Relaxed crystal structures

Mn3InC (Pm-3m), relaxed in r2SCAN:
{"group": "Pm-3m", "cell": {"a": 4.088}, "sites": [["Mn", "3c", 0, 0.5, 0.5], ["In", "1a", 0, 0, 0], ["C", "1b", 0.5, 0.5, 0.5]]}
